Relaxed structures from a DFT study of the etch step *Hf + *OH + HCl(g) + H2O(g) → *Hf-Cl + H2O(g) + H2O(g) (HCl turning OH into H2O, with H2O as the proton's relay) on amorphous HfO2 with 6.7 OH per nm²

They can include metastable forms and reference structures, such as a clean host or a free molecule. Learned potentials proposed many of the starting structures, and made any amorphous part.

A slab (ClH17Hf28O64), relaxed in r2SCAN+rVV10 with the first 49 atoms held:
110
Lattice="11.0452 0 0 -0.3012 10.8186 0 0 0 27.5" pbc="T T F"
H 3.936 6.808 6
O 4.147 7.473 6.655
H 0.503 1.544 7.021
H 2.618 3.776 7.005
O 1.034 0.885 7.479
O 1.971 3.436 7.627
H 6.892 8.544 7.691
O 1.544 9.102 7.869
O 9.528 8.735 8.066
Hf 3.057 7.979 8.209
H 4.377 10.627 8.22
O 2.018 6.307 8.3
O 4.565 9.685 8.312
O 6.901 8.257 8.61
Hf -0.088 9.996 8.559
O 10.165 4.413 8.75
Hf 2.333 1.742 8.914
O 4.261 1.958 8.916
Hf 1.026 4.792 8.981
H 6.879 6.044 8.958
O 9.872 0.572 9.287
O 6.962 5.309 9.578
O 7.571 2.533 9.751
Hf 8.725 8.243 9.782
O 1.72 0.124 9.932
Hf 5.617 9.168 10.042
O 1.548 3.061 10.13
Hf 8.717 4.309 10.109
O 3.958 7.954 10.117
Hf 5.618 2.347 10.356
O 9.403 6.454 10.389
O 10.53 9.066 10.431
O 5.564 0.263 10.567
Hf 8.797 1.012 10.78
O 7.66 9.826 10.836
O 0.983 5.385 10.872
O 5.046 4.194 10.951
O 6.887 7.56 10.973
O 9.74 2.813 11.215
Hf 6.206 5.764 11.69
O 1.466 8.172 11.661
Hf 0.733 10.249 11.7
Hf -0.152 6.857 11.828
Hf 0.517 3.438 11.92
O 7.726 4.499 11.956
O 4.279 2.079 12.061
O 6.846 1.814 12.203
Hf 3.387 7.977 12.179
O 5.192 9.052 12.168
O 9.967 0.178 12.26
O 0.996 1.487 12.35
O 4.178 6.121 12.339
Hf 5.171 0.304 12.642
O 10.29 5.04 12.596
O 2.787 10.189 12.564
Hf 7.385 8.693 12.749
Hf 4.036 3.975 12.806
O 9.405 8.104 12.804
O 2.075 3.959 13.145
O 6.75 6.887 13.469
O 6.712 10.463 13.484
Hf 7.5 3.145 13.582
O 5.809 4.29 13.586
O 0.444 9.911 13.725
O 0.387 6.875 13.916
Hf 10.793 1.066 13.993
O -0.06 3.157 14.216
O 3.019 8.111 14.247
O 8.865 1.735 14.281
O 4.48 0.055 14.554
Hf 10.239 5.158 14.582
Hf 2.247 10.083 14.742
O 8.292 4.711 14.813
Hf 10.158 8.602 14.761
H 5.777 4.892 14.893
O 7.917 8.759 14.87
O 6.532 1.881 14.987
O 3.883 2.826 14.978
O 3.216 5.231 15.049
Hf 7.91 0.147 15.147
O 1.571 1.224 15.085
Hf 1.874 3.342 15.121
Hf 7.447 6.679 15.374
Hf 1.925 6.804 15.376
O 9.618 10.522 15.389
O 9.482 6.841 15.619
O 0.761 5.041 15.82
O 5.865 5.343 15.812
O 1.001 8.646 15.847
Hf 4.895 1.441 15.976
O 3.12 10.76 16.738
O 6.583 0.119 16.77
Hf 4.203 4.833 16.861
O 6.722 7.509 17.069
O 2.462 3.563 17.182
O 2.903 6.534 17.212
H 2.758 0.157 17.404
H 5.274 8.362 17.412
H 4.049 9.454 17.427
H 6.216 10.194 17.382
O 5.059 2.917 17.466
H 1.76 4.049 17.631
H 6.382 6.841 17.695
H 3.281 7.266 17.731
O 4.478 8.704 17.899
H 5.627 3.006 18.236
O 5.084 5.527 18.489
H 4.852 6.068 19.253
H 4.512 8.423 19.47
Cl 4.504 7.918 20.709

A slab (ClH17Hf28O64), relaxed in r2SCAN+rVV10 with the first 49 atoms held:
110
Lattice="11.0452 0 0 -0.3012 10.8186 0 0 0 27.5" pbc="T T F"
H 3.936 6.808 6
O 4.147 7.473 6.655
H 0.503 1.544 7.021
H 2.618 3.776 7.005
O 1.034 0.885 7.479
O 1.971 3.436 7.627
H 6.892 8.544 7.691
O 1.544 9.102 7.869
O 9.528 8.735 8.066
Hf 3.057 7.979 8.209
H 4.377 10.627 8.22
O 2.018 6.307 8.3
O 4.565 9.685 8.312
O 6.901 8.257 8.61
Hf -0.088 9.996 8.559
O 10.165 4.413 8.75
Hf 2.333 1.742 8.914
O 4.261 1.958 8.916
Hf 1.026 4.792 8.981
H 6.879 6.044 8.958
O 9.872 0.572 9.287
O 6.962 5.309 9.578
O 7.571 2.533 9.751
Hf 8.725 8.243 9.782
O 1.72 0.124 9.932
Hf 5.617 9.168 10.042
O 1.548 3.061 10.13
Hf 8.717 4.309 10.109
O 3.958 7.954 10.117
Hf 5.618 2.347 10.356
O 9.403 6.454 10.389
O 10.53 9.066 10.431
O 5.564 0.263 10.567
Hf 8.797 1.012 10.78
O 7.66 9.826 10.836
O 0.983 5.385 10.872
O 5.046 4.194 10.951
O 6.887 7.56 10.973
O 9.74 2.813 11.215
Hf 6.206 5.764 11.69
O 1.466 8.172 11.661
Hf 0.733 10.249 11.7
Hf -0.152 6.857 11.828
Hf 0.517 3.438 11.92
O 7.726 4.499 11.956
O 4.279 2.079 12.061
O 6.846 1.814 12.203
Hf 3.387 7.977 12.179
O 5.192 9.052 12.168
O 9.974 0.159 12.249
O 0.989 1.478 12.339
O 4.173 6.112 12.328
Hf 5.158 0.298 12.636
O 10.293 5.042 12.594
O 2.805 10.174 12.551
Hf 4.027 4.007 12.748
O 9.405 8.091 12.791
Hf 7.38 8.697 12.752
O 2.096 3.868 13.157
O 6.728 6.881 13.469
O 6.69 10.458 13.506
Hf 7.478 3.119 13.615
O 5.759 4.226 13.617
O 0.46 9.903 13.73
O 0.393 6.864 13.917
Hf 10.789 1.061 13.986
O 8.856 1.712 14.22
O -0.069 3.157 14.195
O 3.026 8.106 14.246
O 4.434 0.158 14.532
Hf 10.218 5.143 14.581
Hf 10.158 8.586 14.746
O 8.273 4.696 14.799
O 7.938 8.752 14.84
Hf 2.251 10.088 14.768
H 5.789 4.853 14.931
O 3.197 5.176 15.027
O 1.569 1.234 15.074
O 6.574 1.868 15.119
Hf 1.853 3.332 15.142
Hf 7.926 0.137 15.157
O 3.881 2.843 15.38
Hf 7.418 6.69 15.378
Hf 1.93 6.803 15.372
O 9.633 10.503 15.365
O 9.458 6.83 15.617
O 0.751 5.044 15.812
O 5.874 5.293 15.852
O 0.995 8.609 15.858
Hf 4.936 1.296 16.108
O 3.086 10.7 16.714
O 6.236 10.672 16.709
Hf 4.192 4.65 16.804
O 6.629 7.634 16.957
H 6.151 9.74 16.99
O 2.951 6.429 17.172
O 2.284 3.595 17.301
H 2.721 0.077 17.391
Cl 9.83 2.282 17.446
H 6.041 7.128 17.538
H 1.612 4.239 17.567
O 5.005 2.777 17.655
H 10.973 1.7 17.86
H 3.164 6.903 17.98
H 1.867 2.165 18.059
O 1.437 1.316 18.361
H 5.554 2.812 18.441
O 4.918 5.518 18.488
H 5.66 5.197 19.002
H 1.457 1.332 19.323

A slab (ClH17Hf28O64), relaxed in r2SCAN+rVV10 with the first 49 atoms held:
110
Lattice="11.0452 0 0 -0.3012 10.8186 0 0 0 27.5" pbc="T T F"
H 3.936 6.808 6
O 4.147 7.473 6.655
H 0.503 1.544 7.021
H 2.618 3.776 7.005
O 1.034 0.885 7.479
O 1.971 3.436 7.627
H 6.892 8.544 7.691
O 1.544 9.102 7.869
O 9.528 8.735 8.066
Hf 3.057 7.979 8.209
H 4.377 10.627 8.22
O 2.018 6.307 8.3
O 4.565 9.685 8.312
O 6.901 8.257 8.61
Hf -0.088 9.996 8.559
O 10.165 4.413 8.75
Hf 2.333 1.742 8.914
O 4.261 1.958 8.916
Hf 1.026 4.792 8.981
H 6.879 6.044 8.958
O 9.872 0.572 9.287
O 6.962 5.309 9.578
O 7.571 2.533 9.751
Hf 8.725 8.243 9.782
O 1.72 0.124 9.932
Hf 5.617 9.168 10.042
O 1.548 3.061 10.13
Hf 8.717 4.309 10.109
O 3.958 7.954 10.117
Hf 5.618 2.347 10.356
O 9.403 6.454 10.389
O 10.53 9.066 10.431
O 5.564 0.263 10.567
Hf 8.797 1.012 10.78
O 7.66 9.826 10.836
O 0.983 5.385 10.872
O 5.046 4.194 10.951
O 6.887 7.56 10.973
O 9.74 2.813 11.215
Hf 6.206 5.764 11.69
O 1.466 8.172 11.661
Hf 0.733 10.249 11.7
Hf -0.152 6.857 11.828
Hf 0.517 3.438 11.92
O 7.726 4.499 11.956
O 4.279 2.079 12.061
O 6.846 1.814 12.203
Hf 3.387 7.977 12.179
O 5.192 9.052 12.168
O 9.966 0.177 12.26
O 0.995 1.486 12.349
O 4.178 6.121 12.338
Hf 5.17 0.303 12.642
O 10.29 5.04 12.595
O 2.788 10.189 12.564
Hf 7.384 8.693 12.749
Hf 4.036 3.976 12.804
O 9.404 8.103 12.804
O 2.075 3.957 13.145
O 6.749 6.887 13.469
O 6.711 10.462 13.485
Hf 7.499 3.143 13.582
O 5.808 4.288 13.586
O 0.444 9.91 13.724
O 0.388 6.874 13.916
Hf 10.792 1.066 13.993
O -0.061 3.156 14.216
O 3.019 8.112 14.247
O 8.864 1.734 14.281
O 4.478 0.058 14.554
Hf 10.239 5.158 14.581
Hf 2.246 10.084 14.743
O 8.292 4.711 14.812
Hf 10.158 8.602 14.761
H 5.777 4.891 14.892
O 7.917 8.758 14.87
O 6.532 1.881 14.988
O 3.884 2.829 14.987
O 3.216 5.232 15.047
Hf 7.909 0.145 15.148
O 1.571 1.224 15.085
Hf 1.873 3.341 15.122
Hf 7.447 6.676 15.373
Hf 1.926 6.804 15.376
O 9.618 10.522 15.389
O 9.483 6.84 15.618
O 0.761 5.041 15.82
O 5.865 5.341 15.811
O 1.001 8.646 15.847
Hf 4.896 1.44 15.979
O 3.12 10.758 16.738
O 6.581 0.117 16.771
Hf 4.202 4.83 16.859
O 6.724 7.505 17.07
O 2.459 3.564 17.183
O 2.901 6.529 17.213
H 2.759 0.15 17.407
H 5.276 8.358 17.403
H 4.051 9.45 17.419
H 6.215 10.198 17.39
O 5.057 2.914 17.471
H 1.757 4.053 17.63
H 6.382 6.836 17.694
H 3.281 7.261 17.732
O 4.481 8.7 17.891
H 5.624 3.007 18.24
O 5.089 5.524 18.484
H 4.863 6.066 19.249
H 4.544 8.427 19.462
Cl 4.564 7.922 20.701

A slab (ClH13Hf28O62), relaxed in r2SCAN+rVV10 with the first 49 atoms held:
104
Lattice="11.0452 0 0 -0.3012 10.8186 0 0 0 27.5" pbc="T T F"
H 3.936 6.808 6
O 4.147 7.473 6.655
H 0.503 1.544 7.021
H 2.618 3.776 7.005
O 1.034 0.885 7.479
O 1.971 3.436 7.627
H 6.892 8.544 7.691
O 1.544 9.102 7.869
O 9.528 8.735 8.066
Hf 3.057 7.979 8.209
H 4.377 10.627 8.22
O 2.018 6.307 8.3
O 4.565 9.685 8.312
O 6.901 8.257 8.61
Hf -0.088 9.996 8.559
O 10.165 4.413 8.75
Hf 2.333 1.742 8.914
O 4.261 1.958 8.916
Hf 1.026 4.792 8.981
H 6.879 6.044 8.958
O 9.872 0.572 9.287
O 6.962 5.309 9.578
O 7.571 2.533 9.751
Hf 8.725 8.243 9.782
O 1.72 0.124 9.932
Hf 5.617 9.168 10.042
O 1.548 3.061 10.13
Hf 8.717 4.309 10.109
O 3.958 7.954 10.117
Hf 5.618 2.347 10.356
O 9.403 6.454 10.389
O 10.53 9.066 10.431
O 5.564 0.263 10.567
Hf 8.797 1.012 10.78
O 7.66 9.826 10.836
O 0.983 5.385 10.872
O 5.046 4.194 10.951
O 6.887 7.56 10.973
O 9.74 2.813 11.215
Hf 6.206 5.764 11.69
O 1.466 8.172 11.661
Hf 0.733 10.249 11.7
Hf -0.152 6.857 11.828
Hf 0.517 3.438 11.92
O 7.726 4.499 11.956
O 4.279 2.079 12.061
O 6.846 1.814 12.203
Hf 3.387 7.977 12.179
O 5.192 9.052 12.168
O 9.951 0.17 12.265
O 0.981 1.48 12.339
O 4.183 6.118 12.337
O 2.791 10.184 12.546
Hf 5.155 0.3 12.638
O 10.289 5.039 12.589
Hf 7.391 8.7 12.744
Hf 4.035 3.992 12.795
O 9.41 8.101 12.798
O 2.085 3.91 13.149
O 6.773 6.871 13.469
O 6.704 10.461 13.482
Hf 7.474 3.131 13.598
O 5.79 4.286 13.613
O 0.446 9.907 13.727
O 0.397 6.864 13.912
Hf 10.784 1.065 13.988
O -0.069 3.157 14.211
O 3.014 8.113 14.239
O 8.859 1.743 14.284
O 4.452 0.093 14.534
Hf 10.241 5.152 14.573
O 8.276 4.731 14.805
Hf 10.164 8.604 14.758
Hf 2.248 10.083 14.761
H 5.752 4.966 14.915
O 7.915 8.745 14.851
O 6.534 1.871 15.028
O 3.209 5.221 15.024
Hf 7.901 0.146 15.143
O 1.56 1.226 15.066
Hf 1.867 3.327 15.14
O 3.892 2.848 15.151
Hf 7.461 6.663 15.353
Hf 1.934 6.797 15.369
O 9.612 10.517 15.382
O 9.479 6.835 15.606
O 0.752 5.041 15.816
O 5.848 5.415 15.834
O 0.988 8.624 15.854
Hf 4.903 1.36 16.045
O 6.554 0.011 16.737
O 3.098 10.723 16.7
Hf 4.188 4.707 16.838
O 2.382 3.559 17.212
O 2.955 6.488 17.178
H 6.168 9.964 17.17
H 2.79 0.006 17.437
O 5.04 2.818 17.534
Cl 6.822 7.719 17.522
H 1.695 4.091 17.63
H 3.025 6.951 18.014
H 5.493 2.985 18.365
O 4.924 5.255 18.581
H 5.378 6.082 18.769

A slab (ClH13Hf28O62), relaxed in r2SCAN+rVV10 with the first 49 atoms held:
104
Lattice="11.0452 0 0 -0.3012 10.8186 0 0 0 27.5" pbc="T T F"
H 3.936 6.808 6
O 4.147 7.473 6.655
H 0.503 1.544 7.021
H 2.618 3.776 7.005
O 1.034 0.885 7.479
O 1.971 3.436 7.627
H 6.892 8.544 7.691
O 1.544 9.102 7.869
O 9.528 8.735 8.066
Hf 3.057 7.979 8.209
H 4.377 10.627 8.22
O 2.018 6.307 8.3
O 4.565 9.685 8.312
O 6.901 8.257 8.61
Hf -0.088 9.996 8.559
O 10.165 4.413 8.75
Hf 2.333 1.742 8.914
O 4.261 1.958 8.916
Hf 1.026 4.792 8.981
H 6.879 6.044 8.958
O 9.872 0.572 9.287
O 6.962 5.309 9.578
O 7.571 2.533 9.751
Hf 8.725 8.243 9.782
O 1.72 0.124 9.932
Hf 5.617 9.168 10.042
O 1.548 3.061 10.13
Hf 8.717 4.309 10.109
O 3.958 7.954 10.117
Hf 5.618 2.347 10.356
O 9.403 6.454 10.389
O 10.53 9.066 10.431
O 5.564 0.263 10.567
Hf 8.797 1.012 10.78
O 7.66 9.826 10.836
O 0.983 5.385 10.872
O 5.046 4.194 10.951
O 6.887 7.56 10.973
O 9.74 2.813 11.215
Hf 6.206 5.764 11.69
O 1.466 8.172 11.661
Hf 0.733 10.249 11.7
Hf -0.152 6.857 11.828
Hf 0.517 3.438 11.92
O 7.726 4.499 11.956
O 4.279 2.079 12.061
O 6.846 1.814 12.203
Hf 3.387 7.977 12.179
O 5.192 9.052 12.168
O 9.956 0.161 12.263
O 0.978 1.476 12.337
O 4.172 6.111 12.33
O 2.798 10.174 12.55
Hf 5.156 0.301 12.636
O 10.298 5.036 12.595
Hf 7.384 8.697 12.743
Hf 4.026 4.006 12.765
O 9.409 8.089 12.787
O 2.091 3.862 13.161
O 6.734 6.886 13.469
O 6.688 10.458 13.488
Hf 7.476 3.124 13.617
O 5.767 4.245 13.623
O 0.453 9.901 13.729
O 0.394 6.869 13.915
Hf 10.787 1.059 13.988
O -0.074 3.151 14.229
O 3.023 8.103 14.24
O 8.859 1.724 14.258
O 4.424 0.167 14.529
Hf 10.222 5.151 14.58
Hf 10.158 8.593 14.748
O 8.277 4.698 14.805
O 7.95 8.765 14.823
Hf 2.253 10.085 14.759
H 5.793 4.888 14.934
O 3.209 5.178 15.011
Hf 7.916 0.125 15.14
O 1.573 1.22 15.067
O 6.562 1.858 15.093
Hf 1.853 3.315 15.161
O 3.9 2.857 15.331
Hf 7.421 6.701 15.38
Hf 1.93 6.801 15.371
O 9.633 10.517 15.391
O 9.462 6.837 15.612
O 0.752 5.049 15.81
O 5.868 5.331 15.859
O 1 8.607 15.86
Hf 4.944 1.307 16.109
O 3.122 10.661 16.705
O 6.247 10.683 16.701
Hf 4.176 4.629 16.764
O 6.673 7.708 16.936
H 6.173 9.751 16.99
O 2.34 3.581 17.244
O 2.998 6.437 17.15
H 2.543 10.681 17.472
O 5.06 2.795 17.593
H 6.197 7.225 17.626
H 1.675 4.145 17.656
H 3.135 6.89 17.986
H 5.51 2.94 18.429
Cl 5.08 5.462 18.946
